Relaxed point defects in La3NdGa4O12 (Pm)

Each is one defect in a periodic cell, named by the atoms that it adds and removes. Nearby atoms may have rearranged, and its site needn't be the most stable one. Unless it was free, the lattice is the bulk crystal's, which may come from another functional.

O in place of one La atom (Ga16La11Nd4O49, charge -5), loosely relaxed in r2SCAN:
80
Lattice="-5.4915 7.7725 -5.5012 -5.4915 -7.7725 -5.5012 -5.5117 7.7725 5.5022" pbc="T T T"
Ga -10.841 2.014 -8.285
O -10.86 0.006 -7.967
O -9.292 -2.184 -7.137
O -9.45 5.629 -6.955
O -12.22 2.337 -6.829
O -12.091 5.523 -6.766
O -9.805 2.077 -6.668
O -8.047 0.035 -5.966
Ga -7.991 2.113 -5.977
Ga -8.129 -1.92 -5.564
Nd -10.731 3.908 -5.593
Ga -8.086 5.765 -5.613
Ga -13.574 5.886 -5.566
La -10.904 0.119 -5.537
La -5.527 0.015 -5.443
O -8.245 3.867 -5.179
O -13.677 3.935 -5.11
O -15.169 6.148 -4.373
O -9.651 -1.605 -4.33
O -9.624 6.147 -4.279
O -9.49 9.397 -4.312
O -9.637 1.631 -4.151
O -6.84 9.434 -4.058
O -6.911 -1.633 -4.019
O -12.395 6.135 -4.013
O -6.94 6.107 -3.996
O -6.956 1.634 -3.904
O -5.349 3.912 -3.281
O -5.539 -3.875 -3.239
O -10.928 3.92 -3.22
La -8.289 0.053 -2.867
La -13.753 7.846 -2.912
La -8.068 -3.901 -2.811
Ga -5.341 -1.994 -2.798
Ga -10.892 1.962 -2.774
Ga -5.38 1.963 -2.846
La -7.995 3.842 -2.796
Ga -5.383 5.838 -2.789
Ga -10.879 5.865 -2.777
La -8.323 7.864 -2.826
La -13.495 3.9 -2.715
Ga -11.272 9.857 -2.635
O -5.289 -0.011 -2.472
O -10.915 0.009 -2.362
O -10.924 7.837 -2.389
O -13.17 9.929 -2.377
O -9.314 -2.186 -1.592
O -9.344 5.575 -1.579
O -9.298 10.023 -1.59
O -9.401 2.258 -1.5
O -3.906 2.254 -1.535
O -6.629 2.338 -1.405
O -12.097 2.346 -1.252
O -6.523 5.468 -1.257
O -12.052 5.478 -1.218
O -11.978 13.401 -1.154
O -11.586 9.94 -0.651
O -2.54 0.008 -0.489
O -8.069 0.037 -0.433
O -8.041 7.763 -0.436
La -5.354 -0.009 -0.077
Ga -2.606 1.972 -0.059
Ga -8.142 9.731 -0.057
Nd -10.578 11.815 -0.101
La -0.033 0.025 -0.001
Ga -8.074 2.002 -0.015
Nd -5.33 3.765 0.011
Nd -10.563 3.912 -0.038
Ga -8.055 5.802 -0.032
O -8.164 3.907 0.188
O -2.802 3.921 0.297
O -6.517 1.677 1.037
O -9.657 1.684 1.165
O -9.646 6.085 1.158
O -9.553 9.382 1.263
O -6.83 6.21 1.417
O -6.905 9.458 1.472
O -5.253 3.887 2.358
La -8.233 7.692 2.626
Ga -5.455 5.796 2.7

O in place of one La atom (Ga16La11Nd4O49, charge -4, atomic moments summing to 0.9 μB), loosely relaxed in r2SCAN:
80
Lattice="-5.4915 7.7725 -5.5012 -5.4915 -7.7725 -5.5012 -5.5117 7.7725 5.5022" pbc="T T T"
Ga -10.818 2.009 -8.292
O -10.802 0.016 -7.958
O -9.331 -2.238 -7.084
O -9.447 5.647 -6.94
O -9.571 2.088 -6.799
O -12.139 2.29 -6.769
O -12.091 5.521 -6.75
O -6.294 2.154 -6.271
O -8.034 0.003 -5.963
Ga -8.115 -1.936 -5.555
La -10.934 0.08 -5.56
Nd -10.656 3.893 -5.644
Ga -8.079 5.776 -5.588
La -5.508 0.011 -5.477
Ga -8.072 2.009 -5.549
Ga -13.592 5.863 -5.541
O -13.703 3.914 -5.12
O -8.245 3.901 -5.089
O -15.161 6.15 -4.352
O -9.649 -1.611 -4.334
O -9.634 6.165 -4.271
O -9.55 9.409 -4.292
O -9.634 1.632 -4.249
O -6.903 -1.648 -4.01
O -6.937 6.146 -3.98
O -12.425 6.158 -3.989
O -6.867 9.429 -4.016
O -6.99 1.629 -3.896
O -10.928 3.91 -3.257
O -5.394 3.911 -3.275
O -5.528 -3.88 -3.208
La -13.731 7.94 -2.887
La -8.045 -3.905 -2.788
Ga -5.339 -1.989 -2.794
La -8.303 -0.013 -2.83
Ga -10.881 1.965 -2.792
Ga -5.378 1.969 -2.831
Ga -5.359 5.847 -2.805
Ga -10.897 5.858 -2.79
La -8.326 7.846 -2.829
O -13.071 10.174 -2.766
La -13.489 3.902 -2.729
La -7.972 3.916 -2.707
Ga -11.146 9.859 -2.684
O -5.306 0 -2.473
O -10.872 0.008 -2.391
O -10.943 7.849 -2.394
O -9.325 -2.214 -1.579
O -9.381 2.25 -1.564
O -9.368 5.62 -1.571
O -9.344 10.02 -1.552
O -3.874 2.255 -1.546
O -6.585 2.33 -1.369
O -6.529 5.529 -1.258
O -12.074 2.326 -1.234
O -12.059 5.471 -1.228
O -11.98 13.408 -1.148
O -8.107 0.015 -0.464
O -2.55 0.018 -0.464
O -8.057 7.778 -0.425
La -5.376 -0.03 -0.084
Ga -8.093 1.994 -0.06
Nd -10.635 11.754 -0.095
La -0.019 0.014 -0.001
Ga -2.609 1.968 -0.038
Nd -5.264 3.829 -0.032
Nd -10.592 3.908 -0.031
Ga -8.072 5.811 -0.008
Ga -8.131 9.734 -0.033
O -8.188 3.908 0.1
O -2.77 3.907 0.328
O -6.621 1.559 1.06
O -9.678 1.702 1.125
O -9.65 6.086 1.168
O -9.617 9.4 1.223
O -6.83 6.21 1.42
O -6.925 9.434 1.51
O -5.186 3.896 2.31
La -8.249 7.688 2.647
Ga -5.457 5.778 2.702

Nd in place of one O atom (Ga16La12Nd5O47, charge -3), loosely relaxed in r2SCAN:
80
Lattice="-5.4915 7.7725 -5.5012 -5.4915 -7.7725 -5.5012 -5.5117 7.7725 5.5022" pbc="T T T"
O -9.714 1.649 -9.704
Ga -11.012 1.608 -8.153
O -10.287 -0.226 -8.096
La -8.205 3.599 -8.034
O -9.252 -2.397 -7.055
O -14.817 5.427 -7.097
O -9.327 5.448 -7.003
O -9.518 2.085 -6.875
O -12.033 2.704 -6.893
O -12.064 5.542 -6.732
O -8.099 -0.083 -5.889
Ga -8.062 5.747 -5.561
Ga -13.63 5.753 -5.55
Ga -8.073 -1.996 -5.519
La -5.551 0.013 -5.523
Ga -8.163 1.835 -5.454
Nd -10.704 3.928 -5.48
La -11.145 7.733 -5.466
La -16.359 7.691 -5.41
O -7.983 -3.963 -5.244
O -8.241 3.79 -5.171
O -13.687 3.866 -5.141
O -9.619 -1.929 -4.311
O -9.693 5.95 -4.346
O -9.601 1.55 -4.224
O -4.283 1.707 -4.227
O -4.184 -1.336 -4.109
O -6.864 9.458 -4.075
O -6.918 -1.669 -3.97
O -12.38 5.936 -4.019
O -6.92 6.029 -3.971
O -12.427 9.291 -3.971
O -6.97 1.617 -3.946
O -5.184 -3.764 -3.33
O -10.948 3.812 -3.163
O -5.472 3.826 -3.151
La -8.494 7.769 -3.209
Ga -10.96 9.823 -2.859
La -7.875 -3.832 -2.829
Ga -10.811 1.845 -2.757
La -13.426 3.837 -2.79
La -7.99 3.793 -2.765
Ga -5.371 5.742 -2.765
La -13.588 7.614 -2.805
Ga -5.344 -1.928 -2.746
La -8.229 -0.039 -2.679
Ga -5.424 1.901 -2.746
Ga -10.825 5.713 -2.718
O -10.902 7.706 -2.522
O -5.457 -0.008 -2.253
O -10.611 -0.077 -2.241
O -6.839 8.022 -1.779
O -9.542 10.386 -1.794
O -3.786 2.211 -1.585
O -9.353 2.154 -1.534
O -9.469 5.096 -1.484
O -12.097 2.067 -1.286
O -6.552 2.179 -1.193
O -6.433 5.324 -1.187
O -12.079 5.521 -1.239
O -12.172 9.917 -1.228
O -12.033 13.131 -1.148
Ga -8.274 7.744 -0.531
O -2.583 -0.073 -0.381
O -8.141 -0.091 -0.294
Nd -4.994 3.791 -0.169
Ga -2.588 1.863 -0.087
Nd -10.874 3.65 -0.103
Ga -7.953 9.872 -0.133
La -5.412 7.631 0.024
Nd -10.665 11.573 -0.012
Ga -8.154 2.249 0.127
Nd -8.056 5.309 0.401
O -4.241 1.761 1.05
O -9.698 13.607 1.101
O -6.781 9.53 1.544
O -6.74 6.43 1.772
O -5.9 3.915 2.044
La -8.264 7.952 2.628
Ga -5.382 5.715 2.801
